Relaxed surfaces of Mg6RbBF16 (C2/m)

Miller indices refer to the conventional cell with roughly a = 13.1 Å, b = 6.0 Å, c = 16.4 Å, beta = 83.6°. A slab's termination, or an adsorbate's site, needn't be the most stable one. Unless it was free, the lattice is the bulk crystal's, which may come from another functional.

A (11-1) slab (6 B, 96 F, 36 Mg and 6 Rb atoms), relaxed in r2SCAN:
144
Lattice="7.2155 0 0 0.9358 17.4182 0 0 0 30.8677" pbc="T T F"
F 2.172 5.492 8.016
F 4.906 2.172 8.181
F 2.471 0.753 8.298
F 6.631 4.481 8.311
F 6.279 14.61 8.324
F 1.477 16.107 8.339
Rb 2.92 7.937 8.381
F 2.717 10.82 8.614
F 4.443 12.322 8.765
Mg 4.969 3.895 8.964
Mg 1.224 4.234 9.012
Mg 0.765 0.449 9.07
Mg 4.215 0.649 9.071
Mg 0.82 14.531 9.18
Mg 4.68 14.356 9.251
B 3.796 11.214 9.373
F 4.677 10.15 9.537
F 0.632 2.366 9.66
F 3.101 3.635 9.668
F 6.056 0.236 9.755
F 2.778 14.149 9.792
F 4.586 16.249 9.797
F 4.646 5.831 9.929
F 7.57 12.828 9.933
F 3.357 11.606 10.685
F 5.422 3.33 10.766
F 0.714 4.748 10.79
F 3.623 1.21 10.857
F 2.126 17.253 10.875
F 5.063 13.722 11.018
F 7.499 15.139 10.964
B 4.28 6.207 11.245
F 3.315 7.223 11.163
Mg 3.616 3.057 11.494
Mg 7.239 3.063 11.499
Mg 3.22 13.416 11.649
Mg 3.932 16.903 11.59
Mg 7.505 16.979 11.607
Mg 6.906 13.301 11.678
F 3.698 5.103 11.923
F 5.383 6.664 11.94
F 6.575 1.381 12.317
F 1.844 2.849 12.33
F 3.245 15.23 12.399
F 5.708 16.641 12.374
F 6.239 11.7 12.542
F 1.493 13.004 12.463
Rb 4.719 9.49 12.617
F 6.648 3.772 13.227
Rb 0.886 6.016 13.179
F 2.383 0.234 13.33
F 4.133 2.513 13.324
F 3.786 12.605 13.398
F 8.079 16.294 13.397
F 6.288 14.117 13.451
F 7.445 8.807 13.767
F 1.917 10.364 13.822
Mg 2.365 2.048 14.064
Mg 5.961 2.179 14.097
Mg 5.63 12.416 14.248
Mg 2.655 15.975 14.155
Mg 6.277 15.962 14.157
Mg 2.022 12.436 14.271
B 1.33 9.252 14.48
F 2.283 8.234 14.572
F 0.565 1.75 14.817
F 5.331 0.4 14.859
F 4.457 15.653 14.914
F 4.976 10.747 15.023
F 7.445 12.138 15.038
F 2.029 14.273 14.951
F 2.186 3.907 15.07
F 2.895 1.385 15.83
F 5.364 2.777 15.845
F 0.938 9.616 15.797
F 2.031 16.668 15.917
F 5.009 13.123 16.009
F 6.819 15.288 15.954
F 2.559 11.773 16.051
F 0.841 5.289 16.296
B 1.794 4.271 16.388
Mg 1.102 1.088 16.597
Mg 4.71 1.107 16.62
Mg 1.405 14.966 16.712
Mg 4.999 14.979 16.711
Mg 4.378 11.344 16.77
Mg 0.759 11.475 16.804
F 1.207 3.159 17.045
F 2.894 4.716 17.1
F 4.987 16.824 17.416
F 6.554 0.918 17.469
F 6.206 11.01 17.543
F 0.741 13.289 17.537
F 3.196 14.648 17.471
F 3.692 9.751 17.641
Rb 2.238 7.507 17.688
F 4.1 1.823 18.326
Rb 5.621 4.033 18.251
F 1.632 0.519 18.405
F 1.28 10.674 18.538
F 5.567 14.3 18.494
F 8.03 15.711 18.468
F 3.764 12.142 18.551
F 4.957 6.859 18.927
F 6.642 8.421 18.945
Mg 7.119 0.107 19.219
Mg 3.434 0.222 19.19
Mg 3.77 13.963 19.261
Mg 7.343 14.038 19.277
Mg 3.1 10.46 19.369
Mg 6.723 10.466 19.373
B 6.06 7.316 19.622
F 7.025 6.301 19.704
F 6.212 17.22 19.85
F 3.776 15.803 19.903
F 6.716 12.313 20.01
F 1.934 13.688 19.993
F 2.41 8.775 20.078
F 4.918 10.193 20.102
F 6.982 1.917 20.183
F 2.77 0.695 20.935
F 5.693 7.693 20.939
F 4.284 13.287 21.112
F 6.69 14.692 21.071
F 1.282 16.793 21.075
F 7.239 9.888 21.2
F 2.492 11.157 21.207
F 5.662 3.373 21.331
B 6.544 2.309 21.495
Mg 6.595 16.586 21.617
Mg 3.239 16.411 21.687
Mg 6.125 12.874 21.796
Mg 2.359 13.074 21.798
Mg 1.9 9.289 21.856
Mg 5.371 9.629 21.904
F 5.897 1.202 22.103
F 0.407 2.703 22.253
Rb 7.42 5.586 22.487
F 2.583 14.834 22.528
F 4.997 16.331 22.544
F 3.709 9.042 22.556
F 7.869 12.77 22.57
F 5.433 11.351 22.686
F 0.952 8.031 22.851
